Relaxed structures: Pnma LaAsTe(100) on P63mc CdSe(10-10)

2 cells of LaAsTe(100) on 3 of CdSe(10-10), with [010] along [1-210]; the film is strained by +3.5% and +2.1% in the plane and −2.1% along its normal. The learned potential PET-MAD placed the film on the substrate, for up to three pairs of terminations. DFT then relaxed up to 6 Å on each side of the interface, with the rest of the substrate held and the rest of the film rigid, and the same atoms of each slab alone.

The interface (24 As, 36 Cd, 24 La, 36 Se and 24 Te atoms), relaxed in r2SCAN+rVV10:
144
Lattice="4.3285 0 0 0 21.146 0 0 0 60.48" pbc="T T F"
Se 2.163 4.154 7.928
Se 2.163 11.203 7.928
Se 2.163 18.252 7.928
Cd 2.167 6.535 8.764
Cd 2.167 13.584 8.764
Cd 2.167 20.633 8.764
Cd 0 3.524 9.276
Cd 0 10.572 9.276
Cd 0 17.621 9.276
Se 0.001 0.805 9.396
Se 0.001 7.853 9.396
Se 0.001 14.902 9.396
Se 4.328 4.354 11.83
Se 4.328 11.402 11.83
Se 4.328 18.451 11.83
Cd 0.001 7.003 11.915
Cd 0.001 14.052 11.915
Cd 0.001 21.1 11.915
Se 2.164 0.87 13.108
Cd 2.164 3.523 13.108
Se 2.164 7.919 13.108
Cd 2.164 10.571 13.108
Se 2.164 14.967 13.108
Cd 2.164 17.62 13.108
Cd 2.164 -0.002 15.607
Se 2.164 4.394 15.607
Cd 2.164 7.047 15.607
Se 2.164 11.443 15.607
Cd 2.164 14.096 15.607
Se 2.164 18.492 15.607
Se 0 0.87 16.856
Cd 0 3.523 16.856
Se 0 7.919 16.856
Cd 0 10.571 16.856
Se 0 14.967 16.856
Cd 0 17.62 16.856
Cd 0 -0.002 19.355
Se 0 4.394 19.355
Cd 0 7.047 19.355
Se 0 11.443 19.355
Cd 0 14.096 19.355
Se 0 18.492 19.355
Se 2.164 0.87 20.605
Cd 2.164 3.523 20.605
Se 2.164 7.919 20.605
Cd 2.164 10.571 20.605
Se 2.164 14.967 20.605
Cd 2.164 17.62 20.605
Cd 2.164 -0.002 23.104
Se 2.164 4.394 23.104
Cd 2.164 7.047 23.104
Se 2.164 11.443 23.104
Cd 2.164 14.096 23.104
Se 2.164 18.492 23.104
Se 0 15.205 24.011
Se 0 8.006 24.223
Se 0 0.835 24.3
Cd 0 3.489 24.407
Cd 0 10.621 24.408
Cd 0 17.863 24.536
Cd 4.328 13.812 26.133
Cd 0.001 7.452 26.755
Cd 0.002 21.115 26.839
Se 0 4.603 26.869
Se 4.327 11.327 27.038
Se 0 18.44 27.158
Se 2.166 1.433 27.439
Se 2.164 14.665 27.463
Se 2.165 7.979 28.142
Cd 2.164 5.296 28.222
Cd 2.164 17.294 28.325
Cd 2.163 10.572 28.535
La 4.324 2.387 29.498
La 4.327 13.757 29.583
Te 2.163 4.476 30.812
Te 2.163 15.876 30.83
As 2.163 11.771 30.868
As 2.148 0.654 31.044
As 4.327 12.295 32.197
Te 4.326 8.08 32.293
As 0.005 1.554 32.38
Te 4.326 18.664 32.444
La 4.327 4.94 33.27
La 4.328 15.57 33.325
La 2.163 10.041 33.594
La 2.164 20.623 33.756
Te 2.161 2.845 34.619
Te 2.163 13.368 34.56
As 2.163 6.924 34.654
As 2.164 17.5 34.678
As 4.326 6.142 36.089
Te 0 10.168 36.124
As 4.326 16.715 36.089
Te 0 20.741 36.124
La 4.327 2.833 37.113
La 4.327 13.406 37.113
La 2.162 8.124 37.538
La 2.162 18.697 37.538
Te 2.165 4.878 38.525
Te 2.165 15.451 38.525
As 2.163 0.855 38.564
As 2.163 11.428 38.564
As 0.002 1.624 39.956
Te 0.001 8.171 39.99
As 0.002 12.197 39.956
Te 0.001 18.744 39.99
La 0.002 4.932 40.98
La 0.002 15.505 40.98
La 2.167 10.214 41.401
La 2.167 20.787 41.401
Te 2.165 2.888 42.391
As 2.165 6.911 42.429
Te 2.165 13.461 42.391
As 2.165 17.484 42.429
As 4.326 6.142 43.821
As 4.326 16.715 43.821
Te 0 10.168 43.856
Te 0 20.741 43.856
La 4.327 2.833 44.845
La 4.327 13.406 44.845
La 2.162 8.124 45.27
La 2.162 18.697 45.27
As 2.163 0.855 46.296
Te 2.165 4.878 46.257
As 2.163 11.428 46.296
Te 2.165 15.451 46.257
As 4.322 1.656 47.674
As 4.322 12.229 47.674
Te 4.327 8.177 47.754
Te 4.327 18.75 47.754
La 0.007 4.786 48.744
La 0.007 15.359 48.744
La 2.161 10.316 49.094
La 2.161 20.889 49.094
Te 2.172 2.845 50.029
Te 2.172 13.418 50.029
As 2.157 6.933 50.059
As 2.157 17.506 50.059
As 4.327 6.251 51.483
As 4.327 16.824 51.483
Te 4.323 10.311 51.733
Te 4.323 20.884 51.733
La 2.157 8.206 52.542
La 2.157 18.779 52.542

The strained slab of Pnma LaAsTe(100) alone (24 As, 24 La and 24 Te atoms), relaxed in r2SCAN+rVV10:
72
Lattice="4.3285 0 0 0 21.146 0 0 0 35.84" pbc="T T F"
La 0.003 2.8 6.568
La 0.003 13.373 6.568
Te 2.167 4.888 7.391
Te 2.167 15.461 7.391
As 2.167 0.829 7.658
As 2.167 11.402 7.658
As 0.008 1.562 9.144
Te 0.008 8.029 9.084
As 0.008 12.135 9.144
Te 0.008 18.602 9.084
La 0.002 4.941 10
La 0.002 15.514 10
La 2.171 9.94 10.406
La 2.171 20.513 10.406
Te 2.168 2.755 11.296
Te 2.168 13.328 11.296
As 2.163 6.847 11.4
As 2.163 17.42 11.4
As 0.005 6.053 12.818
As 0.005 16.626 12.818
Te 0.007 10.078 12.853
Te 0.007 20.651 12.853
La 0.006 2.744 13.841
La 0.006 13.317 13.841
La 2.169 8.034 14.266
La 2.169 18.607 14.266
As 2.17 0.766 15.292
Te 2.172 4.789 15.253
As 2.17 11.339 15.292
Te 2.172 15.362 15.253
As 0.009 1.535 16.685
Te 0.008 8.082 16.718
As 0.009 12.108 16.685
Te 0.008 18.655 16.718
La 0.009 4.843 17.708
La 0.009 15.416 17.708
La 2.174 10.125 18.13
La 2.174 20.698 18.13
Te 2.172 2.799 19.119
Te 2.172 13.371 19.119
As 2.173 6.822 19.157
As 2.173 17.395 19.157
As 0.005 6.053 20.55
As 0.005 16.626 20.55
Te 0.007 10.078 20.585
Te 0.007 20.651 20.585
La 0.006 2.744 21.573
La 0.006 13.317 21.573
La 2.169 8.034 21.998
La 2.169 18.607 21.998
As 2.17 0.766 23.024
Te 2.172 4.789 22.985
As 2.17 11.339 23.024
Te 2.172 15.362 22.985
As 0.001 1.567 24.403
As 0.001 12.14 24.403
Te 0.006 8.088 24.483
Te 0.006 18.661 24.483
La 0.015 4.697 25.472
La 0.015 15.269 25.472
La 2.168 10.226 25.823
La 2.168 20.799 25.823
Te 2.179 2.755 26.757
As 2.164 6.844 26.787
Te 2.179 13.328 26.757
As 2.164 17.417 26.787
As 0.005 6.162 28.212
As 0.005 16.735 28.212
Te 0.002 10.221 28.461
Te 0.002 20.794 28.461
La 2.164 8.117 29.27
La 2.164 18.69 29.27
